Relaxed surfaces of KMo4S6Se2 (P-1)

Miller indices refer to the conventional cell with roughly a = 5.8 Å, b = 6.6 Å, c = 8.6 Å, alpha = 101.0°, beta = 77.7°, gamma = 90.0°. A slab's termination, or an adsorbate's site, needn't be the most stable one. Unless it was free, the lattice is the bulk crystal's, which may come from another functional.

A (001) slab (4 K, 16 Mo, 24 S and 8 Se atoms), relaxed in RPBE:
52
Lattice="8.7906 0 0 1.0951 8.7207 0 0 0 32.2339" pbc="T T F"
K 5.414 7.512 8.17
Se 5.097 2.863 10.069
Se 1.236 7.212 10.067
S 2.633 0.682 10.239
S 7.57 5.05 10.231
S 8.273 1.766 10.632
S 1.938 3.933 10.65
S 4.415 6.108 10.667
S 6.899 8.304 10.688
Mo 0.962 0.073 11.869
Mo 3.423 2.263 11.891
Mo 5.927 4.443 11.878
Mo 8.359 6.607 11.898
Mo 6.217 1.649 12.003
Mo 8.65 3.804 12.008
Mo 2.325 5.971 12.002
Mo 4.79 8.173 12.03
S 1.345 2.124 13.24
S 3.823 4.308 13.235
S 8.771 8.672 13.237
S 6.286 6.487 13.265
S 6.995 3.207 13.661
S 3.125 7.561 13.653
Se 4.526 1.037 13.821
Se 9.464 5.378 13.829
K 0.404 0.7 16.111
K 5.325 5.052 16.123
Se 5.056 0.373 18.405
Se 1.203 4.715 18.413
S 7.525 2.545 18.573
S 3.699 6.911 18.581
S 1.907 1.444 18.999
S 4.384 3.628 18.994
S 6.844 5.8 18.997
S 9.329 7.986 18.969
Mo 5.87 1.948 20.226
Mo 8.303 4.102 20.231
Mo 2.034 6.3 20.204
Mo 4.499 8.502 20.231
Mo 2.307 3.488 20.343
Mo 7.256 7.865 20.335
Mo 8.593 1.308 20.356
Mo 4.767 5.679 20.365
S 8.716 6.169 21.546
S 3.791 1.819 21.584
S 6.247 3.986 21.601
S 2.41 8.364 21.567
S 6.95 0.702 22.003
S 3.096 5.07 21.995
Se 0.632 2.889 22.165
Se 5.589 7.261 22.167
K 1.41 6.961 24.064

A (001) slab with H added as an adsorbate (1 H, 4 K, 16 Mo, 24 S and 8 Se atoms), relaxed in RPBE with the first 27 atoms held:
53
Lattice="1.0951 8.7207 0 -8.7906 0 0 0 0 32.2339" pbc="T T F"
K -3.377 7.512 6.92
Se -3.694 2.863 8.819
Se -7.555 7.212 8.817
S -6.157 0.682 8.989
S -1.22 5.05 8.981
S -0.517 1.766 9.382
S -6.853 3.933 9.4
S -4.376 6.108 9.417
S -1.892 8.304 9.438
Mo -7.829 0.073 10.619
Mo -5.368 2.263 10.641
Mo -2.864 4.443 10.628
Mo -0.432 6.607 10.648
Mo -2.574 1.649 10.753
Mo -0.141 3.804 10.758
Mo -6.466 5.971 10.752
Mo -4.001 8.173 10.78
S -7.446 2.124 11.99
S -4.968 4.308 11.985
S -2.505 6.487 12.015
S -0.019 8.672 11.987
S -1.796 3.207 12.411
S -5.665 7.561 12.403
Se -4.264 1.037 12.571
Se 0.674 5.378 12.579
K -8.386 0.7 14.861
K -3.465 5.052 14.873
Se -7.678 4.843 17.172
Se -3.856 0.513 17.261
S -1.277 2.648 17.292
S -5.184 6.952 17.3
S -6.973 1.538 17.748
S -4.481 3.739 17.722
S 0.444 8.096 17.744
S -2.029 5.918 17.769
Mo -2.853 2.174 18.978
Mo -0.569 4.222 18.989
Mo -6.844 6.425 18.974
Mo -4.518 8.459 18.988
Mo -0.265 1.417 19.111
Mo -6.58 3.637 19.087
Mo -4.116 5.766 19.12
Mo -1.643 7.993 19.119
S -5.065 1.911 20.145
S -0.175 6.29 20.307
S -2.624 4.105 20.416
S -6.488 8.476 20.398
S -1.923 0.85 20.764
S -5.783 5.171 20.754
Se -8.231 3.011 20.914
Se -3.323 7.362 20.932
H -4.953 1.841 21.497
K -7.486 6.955 22.835

A (001) slab with OH added as an adsorbate (1 H, 4 K, 16 Mo, 1 O, 24 S and 8 Se atoms), relaxed in RPBE with the first 27 atoms held:
54
Lattice="1.0951 8.7207 0 -8.7906 0 0 0 0 32.2339" pbc="T T F"
K -3.377 7.512 6.92
Se -3.694 2.863 8.819
Se -7.555 7.212 8.817
S -6.157 0.682 8.989
S -1.22 5.05 8.981
S -0.517 1.766 9.382
S -6.853 3.933 9.4
S -4.376 6.108 9.417
S -1.892 8.304 9.438
Mo -7.829 0.073 10.619
Mo -5.368 2.263 10.641
Mo -2.864 4.443 10.628
Mo -0.432 6.607 10.648
Mo -2.574 1.649 10.753
Mo -0.141 3.804 10.758
Mo -6.466 5.971 10.752
Mo -4.001 8.173 10.78
S -7.446 2.124 11.99
S -4.968 4.308 11.985
S -2.505 6.487 12.015
S -0.019 8.672 11.987
S -1.796 3.207 12.411
S -5.665 7.561 12.403
Se -4.264 1.037 12.571
Se 0.674 5.378 12.579
K -8.386 0.7 14.861
K -3.465 5.052 14.873
Se -3.867 0.461 17.24
Se -7.7 4.815 17.171
S -1.288 2.613 17.283
S -5.199 6.925 17.298
S -4.498 3.706 17.721
S 0.432 8.065 17.731
S -6.971 1.511 17.767
S -2.046 5.88 17.764
Mo -2.883 2.12 18.957
Mo -0.591 4.182 18.985
Mo -6.857 6.398 18.967
Mo -4.517 8.433 18.992
Mo -0.278 1.386 19.104
Mo -6.59 3.618 19.089
Mo -4.137 5.734 19.118
Mo -1.656 7.954 19.109
S -5.081 1.889 20.125
S -0.186 6.256 20.304
S -2.651 4.064 20.41
S -6.503 8.446 20.388
S -1.933 0.81 20.747
S -5.803 5.153 20.755
Se -8.248 2.98 20.909
Se -3.328 7.319 20.926
O -4.91 1.867 21.818
H -4.133 2.447 21.969
K -7.498 6.977 22.847

A (001) slab (4 K, 16 Mo, 24 S and 8 Se atoms), relaxed in RPBE with the first 27 atoms held:
52
Lattice="1.0951 8.7207 0 -8.7906 0 0 0 0 32.2339" pbc="T T F"
K -3.377 7.512 6.92
Se -3.694 2.863 8.819
Se -7.555 7.212 8.817
S -6.157 0.682 8.989
S -1.22 5.05 8.981
S -0.517 1.766 9.382
S -6.853 3.933 9.4
S -4.376 6.108 9.417
S -1.892 8.304 9.438
Mo -7.829 0.073 10.619
Mo -5.368 2.263 10.641
Mo -2.864 4.443 10.628
Mo -0.432 6.607 10.648
Mo -2.574 1.649 10.753
Mo -0.141 3.804 10.758
Mo -6.466 5.971 10.752
Mo -4.001 8.173 10.78
S -7.446 2.124 11.99
S -4.968 4.308 11.985
S -2.505 6.487 12.015
S -0.019 8.672 11.987
S -1.796 3.207 12.411
S -5.665 7.561 12.403
Se -4.264 1.037 12.571
Se 0.674 5.378 12.579
K -8.386 0.7 14.861
K -3.465 5.052 14.873
Se -3.78 0.413 17.152
Se -7.634 4.757 17.163
S -1.31 2.584 17.321
S -5.137 6.952 17.33
S -6.93 1.486 17.748
S -4.453 3.669 17.742
S -1.992 5.841 17.747
S 0.492 8.027 17.72
Mo -2.966 1.987 18.972
Mo -0.537 4.141 18.98
Mo -6.802 6.343 18.954
Mo -4.335 8.543 18.979
Mo -0.241 1.353 19.105
Mo -6.529 3.534 19.094
Mo -4.073 5.718 19.115
Mo -1.583 7.904 19.085
S -5.045 1.86 20.332
S -0.122 6.21 20.296
S -6.426 8.407 20.316
S -2.591 4.026 20.351
S -5.742 5.114 20.747
S -1.887 0.743 20.75
Se -8.205 2.932 20.915
Se -3.249 7.303 20.916
K -7.423 7.003 22.813
